Relaxed structures: ZrP2O6F2

In ZrP2O6F2, every P atom was replaced by N, As or Sb. Each began in the structure of ZrP2O6F2, and the atoms and the lattice relaxed within its symmetry.

ZrP2O6F2 (P-3m1), relaxed in vdW-DF3-opt2 (Quantum ESPRESSO):
{"group": "P-3m1", "cell": {"a": 5.492, "c": 5.808}, "sites": [["F", "2d", "1/3", "2/3", 0.5439], ["O", "6i", 0.1789, 0.3579, 0.2037], ["P", "2d", "1/3", "2/3", 0.273], ["Zr", "1a", 0, 0, 0]]}

ZrN2O6F2 (P-3m1), unstable to distortion according to a learned potential, relaxed in r2SCAN+D3(BJ) (VASP) (doubtful):
{"group": "P-3m1", "cell": {"a": 5.102, "c": 5.708}, "sites": [["F", "2d", "1/3", "2/3", 0.5311], ["N", "2d", "1/3", "2/3", 0.2602], ["O", "6i", 0.19, 0.38, 0.2071], ["Zr", "1a", 0, 0, 0]]}

ZrN2O6F2 (P-3m1), unstable to distortion according to a learned potential, relaxed in rev-vdW-DF2 (VASP):
{"group": "P-3m1", "cell": {"a": 5.13, "c": 5.725}, "sites": [["F", "2d", "1/3", "2/3", 0.5357], ["N", "2d", "1/3", "2/3", 0.2581], ["O", "6i", 0.19, 0.38, 0.2064], ["Zr", "1a", 0, 0, 0]]}

ZrN2O6F2 (P-3m1), unstable to distortion according to a learned potential, relaxed in vdW-DF3-opt2 (Quantum ESPRESSO):
{"group": "P-3m1", "cell": {"a": 5.123, "c": 5.742}, "sites": [["F", "2d", "1/3", "2/3", 0.5338], ["N", "2d", "1/3", "2/3", 0.2587], ["O", "6i", 0.1897, 0.3793, 0.2069], ["Zr", "1a", 0, 0, 0]]}

ZrN2O6F2 (P-3m1), unstable to distortion according to a learned potential, relaxed in HSE06+D3 (VASP):
{"group": "P-3m1", "cell": {"a": 5.073, "c": 5.964}, "sites": [["F", "2d", "1/3", "2/3", 0.4992], ["N", "2d", "1/3", "2/3", 0.2526], ["O", "6i", 0.1898, 0.3797, 0.1985], ["Zr", "1a", 0, 0, 0]]}

ZrAs2O6F2 (P-3m1), relaxed in rev-vdW-DF2 (VASP):
{"group": "P-3m1", "cell": {"a": 5.747, "c": 5.797}, "sites": [["As", "2d", "1/3", "2/3", 0.277], ["F", "2d", "1/3", "2/3", 0.5771], ["O", "6i", 0.1695, 0.339, 0.2077], ["Zr", "1a", 0, 0, 0]]}

ZrAs2O6F2 (P-3m1), relaxed in vdW-DF3-opt2 (Quantum ESPRESSO):
{"group": "P-3m1", "cell": {"a": 5.76, "c": 5.747}, "sites": [["As", "2d", "1/3", "2/3", 0.2792], ["F", "2d", "1/3", "2/3", 0.584], ["O", "6i", 0.1686, 0.3372, 0.2101], ["Zr", "1a", 0, 0, 0]]}

ZrSb2O6F2 (P-3m1), unstable to distortion according to a learned potential, relaxed in r2SCAN+D3(BJ) (VASP) (doubtful):
{"group": "P-3m1", "cell": {"a": 6.111, "c": 4.945}, "sites": [["F", "2d", "1/3", "2/3", 0.6867], ["O", "6i", 0.1618, 0.3236, 0.2362], ["Sb", "2d", "1/3", "2/3", 0.301], ["Zr", "1a", 0, 0, 0]]}

ZrSb2O6F2 (P-3m1), unstable to distortion according to a learned potential, relaxed in rev-vdW-DF2 (VASP):
{"group": "P-3m1", "cell": {"a": 6.142, "c": 5.066}, "sites": [["F", "2d", "1/3", "2/3", 0.6777], ["O", "6i", 0.1605, 0.3209, 0.2345], ["Sb", "2d", "1/3", "2/3", 0.2971], ["Zr", "1a", 0, 0, 0]]}

ZrSb2O6F2 (P-3m1), unstable to distortion according to a learned potential, relaxed in vdW-DF3-opt2 (Quantum ESPRESSO):
{"group": "P-3m1", "cell": {"a": 6.139, "c": 5.016}, "sites": [["F", "2d", "1/3", "2/3", 0.6836], ["O", "6i", 0.1605, 0.321, 0.2365], ["Sb", "2d", "1/3", "2/3", 0.2973], ["Zr", "1a", 0, 0, 0]]}

ZrAs2O6F2 (P-3m1), held on the lattice of ZrP2O6F2, relaxed in r2SCAN+D3(BJ) (VASP) (doubtful):
{"group": "P-3m1", "cell": {"a": 5.46, "c": 5.703}, "sites": [["As", "2d", "1/3", "2/3", 0.3018], ["F", "2d", "1/3", "2/3", 0.6012], ["O", "6i", 0.166, 0.3319, 0.2261], ["Zr", "1a", 0, 0, 0]]}

ZrAs2O6F2 (P-3m1), held on the lattice of ZrP2O6F2, relaxed in rev-vdW-DF2 (VASP):
{"group": "P-3m1", "cell": {"a": 5.489, "c": 5.813}, "sites": [["As", "2d", "1/3", "2/3", 0.2986], ["F", "2d", "1/3", "2/3", 0.5971], ["O", "6i", 0.1649, 0.3297, 0.2237], ["Zr", "1a", 0, 0, 0]]}

ZrAs2O6F2 (P-3m1), held on the lattice of ZrP2O6F2, relaxed in vdW-DF3-opt2 (Quantum ESPRESSO):
{"group": "P-3m1", "cell": {"a": 5.492, "c": 5.808}, "sites": [["As", "2d", "1/3", "2/3", 0.2999], ["F", "2d", "1/3", "2/3", 0.6007], ["O", "6i", 0.1638, 0.3275, 0.2254], ["Zr", "1a", 0, 0, 0]]}

ZrAs2O6F2 (P-3m1), held on the lattice of ZrP2O6F2, relaxed in HSE06+D3 (VASP):
{"group": "P-3m1", "cell": {"a": 5.443, "c": 6.012}, "sites": [["As", "2d", "1/3", "2/3", 0.2874], ["F", "2d", "1/3", "2/3", 0.5705], ["O", "6i", 0.1664, 0.3327, 0.2134], ["Zr", "1a", 0, 0, 0]]}
